Relaxed structures: I-4 Zr3Te(100) on R32 Ni3Se2(10-11)

1 cell of Zr3Te(100) on 4 of Ni3Se2(10-11), with [001] along [10-1-2]; the film is strained by +4.9% and +4.3% in the plane and −4.2% along its normal. The learned potential PET-MAD placed the film on the substrate, for up to three pairs of terminations. DFT then relaxed up to 6 Å on each side of the interface, with the rest of the substrate held and the rest of the film rigid, and the same atoms of each slab alone.

The interface (36 Ni, 24 Se, 12 Te and 36 Zr atoms), relaxed in r2SCAN+rVV10:
108
Lattice="4.1416 4.1897 0 -8.4765 8.3793 0 0 0 40.32" pbc="T T F"
Se -3.285 5.054 6.654
Se 0.905 5.054 6.654
Se -7.524 9.243 6.654
Se -3.334 9.243 6.654
Ni 0.007 2.937 6.964
Ni -4.231 7.127 6.964
Ni -0.041 7.127 6.964
Ni -4.279 11.316 6.964
Ni -1.185 5.084 7.8
Ni 3.005 5.084 7.8
Ni -5.424 9.273 7.8
Ni -1.234 9.273 7.8
Se -1.207 3.002 8.919
Ni -3.263 4.16 8.894
Ni 0.927 4.16 8.894
Se -5.445 7.192 8.919
Se -1.255 7.192 8.919
Ni -7.501 8.35 8.894
Ni -3.311 8.35 8.894
Se -5.493 11.381 8.919
Se 1.015 1.037 10.944
Se -3.223 5.226 10.944
Se 0.967 5.226 10.944
Se -3.271 9.416 10.944
Ni -0.092 3.101 10.972
Ni -4.331 7.29 10.972
Ni -0.141 7.29 10.972
Ni -4.379 11.48 10.972
Ni -1.145 5.178 12.014
Ni 3.045 5.178 12.014
Ni -5.384 9.367 12.014
Ni -1.194 9.367 12.014
Ni -3.227 4.169 13.045
Ni -7.486 8.349 13.04
Ni -3.295 8.298 13.001
Se -1.151 3.084 13.112
Se 2.997 3.077 13.056
Ni 0.936 4.17 13.052
Se -5.388 7.245 13.121
Se -1.176 7.264 13.12
Se -3.295 9.415 15.004
Se 0.941 1.107 15.084
Ni -4.362 11.507 15.08
Ni -0.106 3.209 15.245
Se -3.048 5.209 15.2
Se 0.975 5.263 15.161
Ni -4.187 7.278 15.217
Ni 0.014 7.364 15.199
Ni -1.199 9.447 16.046
Ni -5.3 9.255 16.226
Ni 2.946 5.278 16.313
Ni -0.953 5.368 16.438
Ni -2.155 3.385 16.723
Se 2.947 3.011 17.064
Ni -7.575 8.436 17.216
Se -5.665 7.167 17.322
Se -1.349 7.5 17.289
Ni 0.952 4.076 17.44
Ni -3.551 7.614 17.701
Se -0.558 2.428 18.149
Zr -3.694 5.129 18.138
Zr -3.525 9.968 18.264
Zr 0.949 6.334 18.712
Zr 3.442 4.1 19.461
Te -6.357 9.629 19.722
Te -1.383 5.282 19.823
Zr -1.887 8.069 20.152
Zr -5.531 6.92 20.316
Zr 0.374 3.285 20.671
Zr -3.328 4.358 21.545
Te 2.1 5.702 21.518
Zr -4.245 10.081 21.572
Zr -7.643 9.028 22.342
Te -3.51 7.222 22.452
Zr -0.624 5.891 22.648
Zr -1.622 9.485 23.156
Zr 1.901 3.343 23.549
Zr -1.383 3.182 23.823
Zr -5.284 8.469 24.398
Te -3.76 11.114 24.368
Zr -2.822 6.007 25.004
Te -0.157 7.562 25.044
Zr 0.382 1.462 25.59
Zr 0.486 4.767 25.863
Zr -1.95 9.666 26.241
Zr -5.342 10.684 26.785
Zr -2.203 3.65 27.049
Te -4.189 7.755 26.992
Zr -1.362 6.929 27.807
Te 2.813 5.044 27.863
Zr -6.899 8.047 28.085
Zr 0.576 3.109 28.622
Zr -4.367 5.409 28.956
Zr -3.542 9.465 29.232
Te -1.539 4.797 29.775
Zr 1.035 6.366 29.924
Zr 3.555 3.966 30.485
Te -6.417 9.69 30.494
Zr -1.918 7.648 30.983
Zr -5.752 6.87 31.225
Zr 0.39 3.505 31.657
Zr -3.197 4.5 32.136
Zr -4.216 9.883 32.375
Te 2.318 5.797 32.643
Zr -7.502 8.596 33.042
Zr -0.618 6.306 33.197
Te -3.604 7.122 33.537
Zr -1.544 9.175 33.732

The strained slab of I-4 Zr3Te(100) alone (12 Te and 36 Zr atoms), relaxed in r2SCAN+rVV10:
48
Lattice="4.1416 4.1897 0 -8.4765 8.3793 0 0 0 28.8" pbc="T T F"
Zr -4.276 5.429 6.786
Te -1.475 4.723 6.973
Zr -3.704 9.275 7.063
Zr 0.84 6.499 7.391
Te -6.592 9.707 7.747
Zr 3.564 3.812 8.041
Zr -1.789 7.623 8.427
Zr -5.667 6.928 8.79
Zr 0.288 3.5 9.025
Zr -3.099 4.485 9.579
Te 2.202 5.713 9.797
Zr -4.455 9.925 9.927
Zr -7.641 9.054 10.634
Te -3.425 7.17 10.766
Zr -0.486 5.962 10.956
Zr -1.562 9.484 11.483
Zr 1.939 3.354 11.843
Zr -1.345 3.192 12.118
Zr -5.246 8.479 12.693
Te -3.722 11.125 12.663
Zr -2.784 6.018 13.299
Te -0.119 7.572 13.339
Zr 0.42 1.472 13.884
Zr 0.524 4.778 14.158
Zr -1.912 9.677 14.536
Zr -5.304 10.695 15.079
Zr -2.165 3.66 15.344
Te -4.151 7.766 15.287
Zr -1.324 6.94 16.102
Te 2.851 5.054 16.158
Zr -6.861 8.058 16.379
Zr 0.614 3.119 16.917
Zr -4.329 5.42 17.25
Zr -3.504 9.475 17.526
Te -1.501 4.808 18.069
Zr 1.073 6.377 18.219
Zr 3.593 3.977 18.78
Te -6.379 9.701 18.789
Zr -1.88 7.659 19.277
Zr -5.714 6.88 19.52
Zr 0.428 3.515 19.952
Zr -3.159 4.511 20.431
Zr -4.178 9.893 20.669
Te 2.356 5.808 20.938
Zr -7.464 8.607 21.337
Zr -0.58 6.317 21.491
Te -3.566 7.132 21.831
Zr -1.506 9.186 22.026

The interface (36 Ni, 24 Se, 12 Te and 36 Zr atoms), relaxed in r2SCAN+rVV10:
108
Lattice="4.1416 4.1897 0 -8.4765 8.3793 0 0 0 40.32" pbc="T T F"
Se -3.285 5.054 6.62
Se 0.905 5.054 6.62
Se -7.524 9.243 6.62
Se -3.334 9.243 6.62
Ni 0.007 2.937 6.929
Ni -4.231 7.127 6.929
Ni -0.041 7.127 6.929
Ni -4.279 11.316 6.929
Ni -1.185 5.084 7.766
Ni 3.005 5.084 7.766
Ni -5.424 9.273 7.766
Ni -1.234 9.273 7.766
Se -1.207 3.002 8.885
Ni -3.263 4.16 8.86
Ni 0.927 4.16 8.86
Se -5.445 7.192 8.885
Se -1.255 7.192 8.885
Ni -7.501 8.35 8.86
Ni -3.311 8.35 8.86
Se -5.493 11.381 8.885
Se 1.015 1.037 10.91
Ni -0.092 3.101 10.938
Se -3.223 5.226 10.91
Se 0.967 5.226 10.91
Ni -4.331 7.29 10.938
Ni -0.141 7.29 10.938
Se -3.271 9.416 10.91
Ni -4.379 11.48 10.938
Ni -1.145 5.178 11.98
Ni 3.045 5.178 11.98
Ni -5.384 9.367 11.98
Ni -1.194 9.367 11.98
Se 3.035 3.077 13.039
Ni -3.268 4.164 13.045
Ni 0.93 4.153 12.997
Ni -7.454 8.35 12.982
Ni -3.291 8.326 13.012
Se -1.178 3.079 13.057
Se -5.381 7.254 13.074
Se -1.211 7.252 13.08
Se -7.348 9.495 15.011
Ni -4.232 11.473 15.017
Ni -0.045 3.155 15.126
Se 0.917 5.248 15.073
Se -3.161 9.362 15.109
Se -3.27 5.213 15.179
Ni -4.269 7.305 15.183
Ni -0.19 7.303 15.205
Ni 3.107 5.174 15.996
Ni -5.213 9.39 16.247
Ni -1.156 5.184 16.345
Ni -1.241 9.337 16.36
Ni -7.305 8.41 17.039
Se -1.383 3.008 17.065
Se -5.182 11.465 17.127
Ni 1.11 4.321 17.308
Se -5.276 7.304 17.327
Ni -3.372 4.084 17.363
Se -1.223 7.069 17.613
Ni -3.227 8.294 17.601
Zr -0.446 1.236 18.724
Zr -3.109 10.523 18.851
Zr -1.315 4.638 19.237
Zr -5.952 9.083 19.467
Te 1.453 3.519 19.612
Zr 0.935 6.542 19.612
Te -4.149 5.245 19.733
Zr -2.334 7.536 20.216
Zr -4.621 12.118 21.24
Zr -0.42 2.786 21.536
Te -4.058 9.329 21.699
Zr -5.61 6.764 21.765
Te -0.691 5.824 22.162
Zr -3.247 4.235 22.32
Zr -6.864 9.547 22.995
Zr 2.036 5.22 23.343
Zr -2.627 7.607 23.603
Zr -3.685 10.987 24.146
Zr -0.756 3.74 24.411
Te -4.884 5.678 24.354
Te 2.05 2.897 25.225
Zr 0.117 7.05 25.169
Zr -5.207 8.385 25.446
Zr -0.183 0.968 25.984
Zr -2.569 5.924 26.354
Zr -2.446 9.21 26.629
Te -1.928 3.116 27.174
Zr 0.699 4.67 27.204
Te -6.811 7.934 27.85
Zr -5.288 10.616 27.81
Zr -0.705 7.465 28.395
Zr -4.01 7.323 28.669
Zr -0.479 1.291 28.983
Zr -1.533 4.693 29.583
Te 1.415 3.557 29.736
Zr -2.869 10.004 29.849
Zr -6.122 9.173 30.584
Te -4.222 4.983 30.711
Zr 1.105 6.221 30.944
Zr -2.301 7.187 31.496
Zr 3.693 3.833 31.728
Zr -0.151 3.007 32.082
Zr -5.603 6.912 32.431
Te -3.927 9.4 32.715
Zr -2.93 4.086 33.122
Te -0.581 5.875 33.541
Zr -6.837 9.69 33.495
Zr 2.28 5.319 33.74

The strained slab of I-4 Zr3Te(100) alone (12 Te and 36 Zr atoms), relaxed in r2SCAN+rVV10:
48
Lattice="4.1416 4.1897 0 -8.4765 8.3793 0 0 0 28.8" pbc="T T F"
Zr -0.531 1.4 6.833
Te 1.398 3.582 6.973
Zr -1.562 4.432 7.436
Zr -2.982 10.551 7.468
Te -4.458 4.9 7.882
Zr -6.339 9.234 8.165
Zr 1.101 6.195 8.347
Zr -2.471 7.098 8.8
Zr 3.662 3.788 9.33
Zr -0.123 2.886 9.526
Zr -5.631 6.756 10.049
Te -4.06 9.346 9.995
Zr -3.159 4.277 10.559
Te -0.571 5.812 10.69
Zr -7.006 9.55 11.299
Zr 2.228 5.221 11.583
Zr -2.599 7.577 11.897
Zr -3.657 10.957 12.44
Te -4.856 5.648 12.647
Zr -0.728 3.709 12.705
Te 2.077 2.867 13.518
Zr 0.144 7.02 13.462
Zr -5.179 8.355 13.74
Zr -0.155 0.937 14.277
Zr -2.542 5.894 14.648
Zr -2.418 9.18 14.922
Te -1.901 3.086 15.467
Zr 0.727 4.64 15.498
Te -6.784 7.904 16.143
Zr -5.26 10.586 16.104
Zr -0.678 7.435 16.689
Zr -3.982 7.293 16.963
Zr -0.451 1.261 17.277
Zr -1.506 4.663 17.877
Te 1.442 3.527 18.029
Zr -2.841 9.974 18.143
Zr -6.094 9.143 18.878
Te -4.194 4.953 19.004
Zr 1.132 6.191 19.238
Zr -2.273 7.157 19.789
Zr 3.72 3.802 20.022
Zr -0.123 2.977 20.376
Zr -5.575 6.882 20.725
Te -3.9 9.37 21.009
Zr -2.902 4.056 21.416
Te -0.553 5.845 21.834
Zr -6.81 9.66 21.789
Zr 2.308 5.289 22.034

The interface (36 Ni, 24 Se, 12 Te and 36 Zr atoms), relaxed in r2SCAN+rVV10:
108
Lattice="4.1416 4.1897 0 -8.4765 8.3793 0 0 0 40.96" pbc="T T F"
Se -3.285 5.054 6.658
Se 0.905 5.054 6.658
Se -7.524 9.243 6.658
Se -3.334 9.243 6.658
Ni 0.007 2.937 6.967
Ni -4.231 7.127 6.967
Ni -0.041 7.127 6.967
Ni -4.279 11.316 6.967
Ni -1.185 5.084 7.804
Ni 3.005 5.084 7.804
Ni -5.424 9.273 7.804
Ni -1.234 9.273 7.804
Se -1.207 3.002 8.923
Ni -3.263 4.16 8.898
Ni 0.927 4.16 8.898
Se -5.445 7.192 8.923
Se -1.255 7.192 8.923
Ni -7.501 8.35 8.898
Ni -3.311 8.35 8.898
Se -5.493 11.381 8.923
Se 1.015 1.037 10.948
Se -3.223 5.226 10.948
Se 0.967 5.226 10.948
Se -3.271 9.416 10.948
Ni -0.092 3.101 10.976
Ni -4.331 7.29 10.976
Ni -0.141 7.29 10.976
Ni -4.379 11.48 10.976
Ni -1.145 5.178 12.018
Ni 3.045 5.178 12.018
Ni -5.384 9.367 12.018
Ni -1.194 9.367 12.018
Ni -7.503 8.32 13.026
Ni -3.262 8.367 13.038
Se -1.146 3.063 13.128
Se 2.989 3.064 13.068
Ni -3.225 4.147 13.051
Ni 0.921 4.161 13.069
Se -5.378 7.268 13.088
Se -1.197 7.265 13.101
Se 0.952 1.008 15.082
Se -3.089 5.209 15.136
Se 0.953 5.271 15.148
Ni -4.13 7.302 15.076
Ni -4.379 11.448 15.119
Ni -0.092 7.324 15.162
Se -3.133 9.466 15.15
Ni -0.093 3.16 15.273
Ni -5.304 9.272 16.093
Ni -5.175 5.168 16.248
Ni 3.05 5.225 16.304
Ni -1.124 5.278 16.347
Se 2.667 2.943 16.989
Ni -7.38 8.231 17.136
Se -4.927 7.271 17.2
Ni -3.155 4.071 17.259
Ni 0.881 4.344 17.457
Se -1.12 3.02 17.616
Se -1.165 7.298 17.553
Ni -3.129 8.649 17.59
Zr -5.769 9.223 18.881
Zr 3.301 4.528 18.964
Te -3.109 10.663 19.174
Zr 0.742 6.591 19.412
Zr 0.544 3.323 19.905
Te -3.651 5.315 20.08
Zr -2.385 7.976 20.144
Te -7.596 9.086 21.303
Zr -5.045 10.647 21.351
Zr -1.099 5.235 21.624
Zr 2.132 5.427 21.917
Zr -5.457 7.042 21.875
Zr -0.26 8.01 22.596
Te -3.217 9.036 22.906
Zr 1.027 2.795 23.194
Te -1.748 3.554 23.858
Zr -4.04 11.898 23.862
Zr -2.967 6.446 24.079
Zr 0.485 5.484 24.617
Zr -5.605 8.907 24.988
Zr -1.587 9.811 25.262
Zr -0.397 1.781 25.837
Te 2.231 3.335 25.807
Zr -2.886 4.215 26.443
Te -1.363 6.897 26.483
Zr -3.327 11.556 27.028
Zr -4.165 7.508 27.302
Zr 0.762 5.129 27.68
Zr -6.657 10.129 28.224
Te -1.123 2.868 28.431
Zr -1.109 8.997 28.488
Zr -1.982 5.686 29.246
Te -3.915 9.839 29.302
Zr 3.377 4.371 29.454
Zr -5.838 7.562 30.087
Zr 0.667 6.872 30.452
Zr 0.575 3.553 30.672
Te -4.083 5.51 31.302
Zr -2.504 8.099 31.344
Te -7.652 9.097 31.864
Zr -5.02 10.614 31.905
Zr -1.195 5.17 32.378
Zr 2.13 5.462 32.659
Zr -5.631 7.406 33.076
Zr -0.226 7.715 33.422
Zr 0.953 2.959 33.746
Te -3.247 9.264 34.008
Zr -4.409 12.105 34.377

The strained slab of I-4 Zr3Te(100) alone (12 Te and 36 Zr atoms), relaxed in r2SCAN+rVV10:
48
Lattice="4.1416 4.1897 0 -8.4765 8.3793 0 0 0 30.24" pbc="T T F"
Te -3.915 10.068 7.105
Zr 3.079 4.353 7.722
Zr -5.843 7.865 7.967
Zr 0.731 6.642 8.481
Zr 0.52 3.365 8.741
Te -4.072 5.447 8.697
Zr -2.603 8.136 9.083
Zr -5.111 10.478 9.789
Te -7.7 8.911 9.905
Zr -1.337 5.271 10.255
Zr 2.097 5.396 10.666
Zr -5.431 7.155 10.848
Zr -0.306 8.046 11.323
Te -3.268 9.17 11.698
Zr 1.016 2.681 11.868
Te -1.762 3.576 12.591
Zr -4.132 11.943 12.573
Zr -2.982 6.467 12.813
Zr 0.47 5.505 13.35
Zr -5.62 8.928 13.721
Zr -1.602 9.832 13.995
Te 2.216 3.357 14.54
Zr -0.412 1.802 14.57
Zr -2.901 4.237 15.176
Te -1.378 6.919 15.216
Zr -3.342 11.577 15.762
Zr -4.18 7.529 16.036
Zr 0.747 5.151 16.413
Zr -6.672 10.15 16.957
Te -1.138 2.889 17.164
Zr -1.124 9.018 17.221
Zr -1.997 5.707 17.979
Te -3.93 9.86 18.035
Zr 3.362 4.392 18.187
Zr -5.853 7.583 18.82
Zr 0.652 6.894 19.185
Zr 0.56 3.574 19.405
Te -4.098 5.531 20.036
Zr -2.519 8.12 20.077
Te -7.666 9.118 20.597
Zr -5.035 10.636 20.638
Zr -1.21 5.192 21.111
Zr 2.115 5.483 21.392
Zr -5.646 7.428 21.81
Zr -0.241 7.737 22.156
Zr 0.938 2.98 22.479
Te -3.261 9.285 22.741
Zr -4.424 12.127 23.111
